Relaxed structures from a DFT study of C2H6 adsorbed on Ru(0001), with a quarter layer of O in hcp hollows (2×2)

They can include metastable forms and reference structures, such as a clean host or a free molecule. Learned potentials proposed many of the starting structures, and made any amorphous part.

A slab (C2H6O4Ru64), relaxed in r2SCAN+rVV10 with the first 32 atoms held:
76
Lattice="10.788 0 0 -5.394 9.3427 0 0 0 28" pbc="T T F"
Ru 0 1.557 5
Ru 2.697 1.557 5
Ru 5.394 1.557 5
Ru 8.091 1.557 5
Ru -1.349 3.893 5
Ru 1.349 3.893 5
Ru 4.045 3.893 5
Ru 6.743 3.893 5
Ru -2.697 6.229 5
Ru 0 6.229 5
Ru 2.697 6.229 5
Ru 5.394 6.229 5
Ru -4.045 8.564 5
Ru -1.349 8.564 5
Ru 1.349 8.564 5
Ru 4.045 8.564 5
Ru 1.349 0.779 7.126
Ru 4.045 0.779 7.126
Ru 6.743 0.779 7.126
Ru 9.44 0.779 7.126
Ru 0 3.114 7.126
Ru 2.697 3.114 7.126
Ru 5.394 3.114 7.126
Ru 8.091 3.114 7.126
Ru -1.349 5.45 7.126
Ru 1.349 5.45 7.126
Ru 4.045 5.45 7.126
Ru 6.743 5.45 7.126
Ru -2.697 7.786 7.126
Ru 0 7.786 7.126
Ru 2.697 7.786 7.126
Ru 5.394 7.786 7.126
Ru 0.008 1.553 9.215
Ru 5.401 1.553 9.214
Ru -2.69 6.225 9.214
Ru 2.704 6.224 9.215
Ru 2.702 1.528 9.275
Ru 8.096 1.527 9.271
Ru -1.32 3.905 9.272
Ru 1.323 3.908 9.271
Ru 4.073 3.903 9.276
Ru 6.717 3.908 9.269
Ru 0.005 6.199 9.274
Ru 5.399 6.199 9.273
Ru -4.017 8.575 9.273
Ru -1.374 8.58 9.27
Ru 1.377 8.574 9.272
Ru 4.02 8.579 9.268
Ru 2.697 3.115 11.298
Ru 8.09 3.114 11.265
Ru 0 7.787 11.266
Ru 5.393 7.787 11.265
Ru 1.428 0.721 11.359
Ru 3.975 0.726 11.357
Ru 6.828 0.729 11.363
Ru 9.363 0.734 11.363
Ru -0.011 3.201 11.353
Ru 5.407 3.203 11.355
Ru -1.264 5.402 11.363
Ru 1.27 5.413 11.358
Ru 4.136 5.411 11.357
Ru 6.668 5.407 11.363
Ru -2.697 7.873 11.363
Ru 2.697 7.873 11.363
O 0.009 1.554 12.493
O 5.401 1.557 12.492
O -2.689 6.225 12.495
O 2.705 6.22 12.494
H 3.242 3.214 13.235
H 1.536 3.021 13.869
C 2.589 3.082 14.144
H 2.867 0.943 14.332
H 2.746 4.019 14.683
C 3.056 1.855 14.904
H 4.124 1.899 15.117
H 2.517 1.772 15.85

A slab (C2H6O4Ru64), relaxed in r2SCAN+rVV10 with the first 32 atoms held:
76
Lattice="10.788 0 0 -5.394 9.3427 0 0 0 28" pbc="T T F"
Ru 0 1.557 5
Ru 2.697 1.557 5
Ru 5.394 1.557 5
Ru 8.091 1.557 5
Ru -1.349 3.893 5
Ru 1.349 3.893 5
Ru 4.045 3.893 5
Ru 6.743 3.893 5
Ru -2.697 6.229 5
Ru 0 6.229 5
Ru 2.697 6.229 5
Ru 5.394 6.229 5
Ru -4.045 8.564 5
Ru -1.349 8.564 5
Ru 1.349 8.564 5
Ru 4.045 8.564 5
Ru 1.349 0.779 7.126
Ru 4.045 0.779 7.126
Ru 6.743 0.779 7.126
Ru 9.44 0.779 7.126
Ru 0 3.114 7.126
Ru 2.697 3.114 7.126
Ru 5.394 3.114 7.126
Ru 8.091 3.114 7.126
Ru -1.349 5.45 7.126
Ru 1.349 5.45 7.126
Ru 4.045 5.45 7.126
Ru 6.743 5.45 7.126
Ru -2.697 7.786 7.126
Ru 0 7.786 7.126
Ru 2.697 7.786 7.126
Ru 5.394 7.786 7.126
Ru 0.007 1.554 9.215
Ru 5.401 1.554 9.214
Ru -2.69 6.224 9.214
Ru 2.705 6.224 9.214
Ru 2.702 1.528 9.276
Ru 8.097 1.527 9.272
Ru -1.32 3.903 9.274
Ru 1.323 3.908 9.271
Ru 4.073 3.903 9.275
Ru 6.716 3.908 9.27
Ru 0.004 6.198 9.272
Ru 5.399 6.198 9.273
Ru -4.017 8.575 9.273
Ru -1.374 8.579 9.269
Ru 1.378 8.575 9.271
Ru 4.02 8.579 9.268
Ru 2.696 3.115 11.299
Ru 8.09 3.114 11.266
Ru 0 7.787 11.265
Ru 5.393 7.786 11.265
Ru 1.427 0.72 11.357
Ru 3.976 0.723 11.355
Ru 6.828 0.729 11.363
Ru 9.364 0.736 11.363
Ru -0.007 3.201 11.358
Ru 5.404 3.202 11.357
Ru -1.264 5.401 11.363
Ru 1.268 5.416 11.353
Ru 4.135 5.41 11.359
Ru 6.668 5.406 11.363
Ru -2.697 7.872 11.363
Ru 2.697 7.875 11.362
O 0.011 1.554 12.494
O 5.398 1.551 12.492
O -2.69 6.224 12.495
O 2.704 6.223 12.493
H 2.849 2.58 13.231
H 2.283 4.2 13.87
C 2.668 3.218 14.143
H 4.719 3.869 14.381
H 1.876 2.673 14.66
C 3.961 3.307 14.931
H 4.369 2.319 15.143
H 3.788 3.82 15.878

A slab (C2H6O4Ru64), relaxed in r2SCAN+rVV10 with the first 32 atoms held:
76
Lattice="10.788 0 0 -5.394 9.3427 0 0 0 28" pbc="T T F"
Ru 0 1.557 5
Ru 2.697 1.557 5
Ru 5.394 1.557 5
Ru 8.091 1.557 5
Ru -1.349 3.893 5
Ru 1.349 3.893 5
Ru 4.045 3.893 5
Ru 6.743 3.893 5
Ru -2.697 6.229 5
Ru 0 6.229 5
Ru 2.697 6.229 5
Ru 5.394 6.229 5
Ru -4.045 8.564 5
Ru -1.349 8.564 5
Ru 1.349 8.564 5
Ru 4.045 8.564 5
Ru 1.349 0.779 7.126
Ru 4.045 0.779 7.126
Ru 6.743 0.779 7.126
Ru 9.44 0.779 7.126
Ru 0 3.114 7.126
Ru 2.697 3.114 7.126
Ru 5.394 3.114 7.126
Ru 8.091 3.114 7.126
Ru -1.349 5.45 7.126
Ru 1.349 5.45 7.126
Ru 4.045 5.45 7.126
Ru 6.743 5.45 7.126
Ru -2.697 7.786 7.126
Ru 0 7.786 7.126
Ru 2.697 7.786 7.126
Ru 5.394 7.786 7.126
Ru 0.008 1.553 9.215
Ru 5.401 1.553 9.214
Ru -2.69 6.225 9.214
Ru 2.704 6.224 9.215
Ru 2.702 1.528 9.275
Ru 8.096 1.527 9.271
Ru -1.32 3.904 9.272
Ru 1.323 3.908 9.271
Ru 4.073 3.903 9.276
Ru 6.717 3.908 9.269
Ru 0.005 6.199 9.273
Ru 5.399 6.199 9.273
Ru -4.017 8.575 9.273
Ru -1.374 8.58 9.27
Ru 1.377 8.575 9.272
Ru 4.02 8.579 9.268
Ru 2.697 3.115 11.298
Ru 8.09 3.114 11.265
Ru 0 7.787 11.266
Ru 5.393 7.787 11.265
Ru 1.428 0.722 11.359
Ru 3.975 0.726 11.357
Ru 6.828 0.729 11.363
Ru 9.363 0.734 11.363
Ru -0.011 3.201 11.353
Ru 5.407 3.203 11.355
Ru -1.264 5.402 11.363
Ru 1.27 5.413 11.357
Ru 4.136 5.411 11.357
Ru 6.668 5.407 11.363
Ru -2.697 7.873 11.363
Ru 2.697 7.873 11.364
O 0.009 1.554 12.494
O 5.401 1.557 12.492
O -2.689 6.225 12.495
O 2.705 6.22 12.494
H 3.238 3.2 13.238
H 1.531 3.062 13.877
C 2.586 3.083 14.149
H 2.789 0.934 14.319
H 2.778 4.009 14.694
C 3.012 1.835 14.897
H 4.082 1.839 15.106
H 2.475 1.762 15.845

A slab (C2H6O4Ru64), relaxed in r2SCAN+rVV10 with the first 32 atoms held:
76
Lattice="10.788 0 0 -5.394 9.3427 0 0 0 28" pbc="T T F"
Ru 0 1.557 5
Ru 2.697 1.557 5
Ru 5.394 1.557 5
Ru 8.091 1.557 5
Ru -1.349 3.893 5
Ru 1.349 3.893 5
Ru 4.045 3.893 5
Ru 6.743 3.893 5
Ru -2.697 6.229 5
Ru 0 6.229 5
Ru 2.697 6.229 5
Ru 5.394 6.229 5
Ru -4.045 8.564 5
Ru -1.349 8.564 5
Ru 1.349 8.564 5
Ru 4.045 8.564 5
Ru 1.349 0.779 7.126
Ru 4.045 0.779 7.126
Ru 6.743 0.779 7.126
Ru 9.44 0.779 7.126
Ru 0 3.114 7.126
Ru 2.697 3.114 7.126
Ru 5.394 3.114 7.126
Ru 8.091 3.114 7.126
Ru -1.349 5.45 7.126
Ru 1.349 5.45 7.126
Ru 4.045 5.45 7.126
Ru 6.743 5.45 7.126
Ru -2.697 7.786 7.126
Ru 0 7.786 7.126
Ru 2.697 7.786 7.126
Ru 5.394 7.786 7.126
Ru 0.007 1.554 9.215
Ru 5.401 1.553 9.214
Ru -2.69 6.224 9.214
Ru 2.703 6.224 9.214
Ru 2.703 1.528 9.276
Ru 8.096 1.527 9.272
Ru -1.32 3.903 9.273
Ru 1.324 3.908 9.272
Ru 4.074 3.903 9.274
Ru 6.717 3.908 9.27
Ru 0.005 6.198 9.273
Ru 5.4 6.199 9.272
Ru -4.017 8.575 9.273
Ru -1.374 8.579 9.269
Ru 1.377 8.575 9.271
Ru 4.02 8.579 9.268
Ru 2.696 3.115 11.298
Ru 8.09 3.114 11.266
Ru 0 7.786 11.265
Ru 5.393 7.786 11.265
Ru 1.427 0.719 11.357
Ru 3.975 0.725 11.356
Ru 6.827 0.73 11.364
Ru 9.362 0.734 11.362
Ru -0.009 3.201 11.358
Ru 5.402 3.202 11.357
Ru -1.264 5.401 11.363
Ru 1.269 5.415 11.357
Ru 4.136 5.411 11.355
Ru 6.667 5.406 11.363
Ru -2.697 7.872 11.363
Ru 2.696 7.875 11.362
O 0.009 1.55 12.492
O 5.396 1.555 12.494
O -2.69 6.223 12.496
O 2.704 6.223 12.493
H 2.534 2.59 13.238
H 3.159 4.188 13.873
C 2.732 3.224 14.148
H 0.705 3.958 14.363
H 3.496 2.65 14.675
C 1.436 3.371 14.924
H 0.989 2.401 15.142
H 1.622 3.886 15.869

A slab (C2H6O4Ru64), relaxed in rev-vdW-DF2 with the first 32 atoms held:
76
Lattice="10.8452 0 0 -5.4226 9.3922 0 0 0 28.1484" pbc="T T F"
Ru 0 1.565 5.027
Ru 2.711 1.565 5.027
Ru 5.423 1.565 5.027
Ru 8.134 1.565 5.027
Ru -1.356 3.914 5.027
Ru 1.356 3.914 5.027
Ru 4.066 3.914 5.027
Ru 6.779 3.914 5.027
Ru -2.711 6.262 5.027
Ru 0 6.262 5.027
Ru 2.711 6.262 5.027
Ru 5.423 6.262 5.027
Ru -4.066 8.609 5.027
Ru -1.356 8.609 5.027
Ru 1.356 8.609 5.027
Ru 4.066 8.609 5.027
Ru 1.356 0.783 7.164
Ru 4.066 0.783 7.164
Ru 6.779 0.783 7.164
Ru 9.49 0.783 7.164
Ru 0 3.131 7.164
Ru 2.711 3.131 7.164
Ru 5.423 3.131 7.164
Ru 8.134 3.131 7.164
Ru -1.356 5.479 7.164
Ru 1.356 5.479 7.164
Ru 4.066 5.479 7.164
Ru 6.779 5.479 7.164
Ru -2.711 7.827 7.164
Ru 0 7.827 7.164
Ru 2.711 7.827 7.164
Ru 5.423 7.827 7.164
Ru 2.716 1.537 9.322
Ru 8.139 1.538 9.319
Ru 0.007 1.562 9.266
Ru 5.429 1.562 9.265
Ru -1.329 3.924 9.32
Ru 1.33 3.928 9.317
Ru 4.093 3.924 9.321
Ru 6.754 3.927 9.316
Ru 0.003 6.234 9.319
Ru 5.426 6.234 9.319
Ru -2.705 6.258 9.265
Ru 2.718 6.258 9.265
Ru -4.041 8.62 9.32
Ru -1.38 8.625 9.316
Ru 1.382 8.62 9.318
Ru 4.043 8.624 9.316
Ru 8.133 3.131 11.328
Ru 0 7.828 11.327
Ru 5.421 7.827 11.328
Ru 1.434 0.726 11.418
Ru 3.998 0.731 11.416
Ru 6.862 0.735 11.423
Ru 9.415 0.741 11.423
Ru 2.71 3.132 11.354
Ru -0.008 3.216 11.417
Ru 5.431 3.216 11.416
Ru -1.273 5.431 11.423
Ru 1.277 5.446 11.413
Ru 4.155 5.439 11.418
Ru 6.704 5.437 11.422
Ru -2.712 7.911 11.423
Ru 2.71 7.913 11.423
O 0.012 1.563 12.561
O 5.426 1.562 12.56
O -2.705 6.257 12.562
O 2.718 6.253 12.56
H 2.893 2.741 13.342
H 2.063 4.17 14.122
C 2.651 3.264 14.32
H 4.562 4.288 14.504
H 2.008 2.534 14.834
C 3.949 3.558 15.054
H 4.55 2.648 15.189
H 3.736 3.981 16.047

A slab (C2H6O4Ru64), relaxed in vdW-DF2 with the first 32 atoms held:
76
Lattice="11.1785 0 0 -5.5893 9.6809 0 0 0 29.0136" pbc="T T F"
Ru 0 1.613 5.181
Ru 2.795 1.613 5.181
Ru 5.589 1.613 5.181
Ru 8.384 1.613 5.181
Ru -1.398 4.034 5.181
Ru 1.398 4.034 5.181
Ru 4.191 4.034 5.181
Ru 6.987 4.034 5.181
Ru -2.795 6.455 5.181
Ru 0 6.455 5.181
Ru 2.795 6.455 5.181
Ru 5.589 6.455 5.181
Ru -4.191 8.874 5.181
Ru -1.398 8.874 5.181
Ru 1.398 8.874 5.181
Ru 4.191 8.874 5.181
Ru 1.398 0.807 7.384
Ru 4.191 0.807 7.384
Ru 6.987 0.807 7.384
Ru 9.782 0.807 7.384
Ru 0 3.227 7.384
Ru 2.795 3.227 7.384
Ru 5.589 3.227 7.384
Ru 8.384 3.227 7.384
Ru -1.398 5.647 7.384
Ru 1.398 5.647 7.384
Ru 4.191 5.647 7.384
Ru 6.987 5.647 7.384
Ru -2.795 8.068 7.384
Ru 0 8.068 7.384
Ru 2.795 8.068 7.384
Ru 5.589 8.068 7.384
Ru 0.006 1.611 9.543
Ru 5.595 1.61 9.543
Ru -2.789 6.451 9.542
Ru 2.8 6.451 9.543
Ru 2.799 1.579 9.611
Ru 8.388 1.58 9.61
Ru -1.366 4.047 9.61
Ru 4.223 4.047 9.61
Ru 1.367 4.052 9.607
Ru 6.956 4.051 9.605
Ru 0.004 6.42 9.61
Ru 5.594 6.421 9.609
Ru -4.161 8.888 9.61
Ru -1.427 8.892 9.605
Ru 1.429 8.888 9.609
Ru 4.162 8.892 9.605
Ru 2.792 3.228 11.681
Ru 8.382 3.228 11.668
Ru -0.001 8.069 11.668
Ru 5.587 8.069 11.668
Ru 1.492 0.745 11.776
Ru 4.106 0.75 11.773
Ru 7.083 0.751 11.781
Ru 9.692 0.757 11.78
Ru -0.007 3.329 11.774
Ru 5.595 3.33 11.772
Ru -1.301 5.592 11.78
Ru 1.306 5.603 11.774
Ru 4.293 5.597 11.773
Ru 6.899 5.598 11.778
Ru -2.796 8.168 11.779
Ru 2.793 8.17 11.779
O 0.011 1.612 12.902
O 5.59 1.614 12.903
O -2.788 6.45 12.905
O 2.802 6.446 12.903
H 2.808 3.256 13.938
C 2.858 3.186 15.045
H 4.919 3.881 15.202
H 3.073 2.142 15.279
H 3.716 5.174 15.306
H 1.857 3.431 15.407
C 3.93 4.141 15.588
H 3.973 4.088 16.678

A slab (C2H6O4Ru64), relaxed in RPBE with the first 32 atoms held:
76
Lattice="10.939 0 0 -5.4695 9.4735 0 0 0 28.392" pbc="T T F"
Ru 0 1.579 5.07
Ru 2.735 1.579 5.07
Ru 5.47 1.579 5.07
Ru 8.204 1.579 5.07
Ru -1.368 3.947 5.07
Ru 1.368 3.947 5.07
Ru 4.102 3.947 5.07
Ru 6.837 3.947 5.07
Ru -2.735 6.316 5.07
Ru 0 6.316 5.07
Ru 2.735 6.316 5.07
Ru 5.469 6.316 5.07
Ru -4.102 8.684 5.07
Ru -1.368 8.684 5.07
Ru 1.368 8.684 5.07
Ru 4.102 8.684 5.07
Ru 1.368 0.79 7.226
Ru 4.102 0.79 7.226
Ru 6.837 0.79 7.226
Ru 9.572 0.79 7.226
Ru 0 3.158 7.226
Ru 2.735 3.158 7.226
Ru 5.469 3.158 7.226
Ru 8.204 3.158 7.226
Ru -1.368 5.526 7.226
Ru 1.368 5.526 7.226
Ru 4.102 5.526 7.226
Ru 6.837 5.526 7.226
Ru -2.735 7.895 7.226
Ru 0 7.895 7.226
Ru 2.735 7.895 7.226
Ru 5.47 7.895 7.226
Ru 0.006 1.575 9.342
Ru 5.476 1.575 9.342
Ru -2.728 6.312 9.342
Ru 2.741 6.312 9.342
Ru 2.739 1.549 9.403
Ru 8.209 1.548 9.403
Ru -1.339 3.959 9.402
Ru 1.34 3.963 9.399
Ru 4.131 3.959 9.402
Ru 6.81 3.963 9.399
Ru 0.004 6.285 9.402
Ru 5.474 6.285 9.402
Ru -4.074 8.696 9.402
Ru -1.395 8.7 9.399
Ru 1.396 8.696 9.403
Ru 4.075 8.7 9.399
Ru 2.733 3.159 11.42
Ru 8.203 3.159 11.42
Ru -0.002 7.896 11.42
Ru 5.468 7.896 11.42
Ru 1.452 0.741 11.521
Ru 4.025 0.747 11.52
Ru 6.921 0.741 11.521
Ru 9.495 0.747 11.52
Ru -0.001 3.246 11.52
Ru 5.468 3.246 11.52
Ru -1.283 5.478 11.521
Ru 1.29 5.483 11.52
Ru 4.186 5.478 11.521
Ru 6.76 5.483 11.52
Ru -2.736 7.983 11.52
Ru 2.734 7.983 11.52
O 0.006 1.576 12.667
O 5.475 1.576 12.668
O -2.729 6.312 12.667
O 2.741 6.312 12.667
H 1.505 2.215 15.694
H 4.015 1.732 15.797
H 2.408 3.704 16.035
C 2.156 2.709 16.43
C 3.419 1.88 16.709
H 3.166 0.884 17.103
H 1.564 2.859 17.345
H 4.067 2.372 17.45
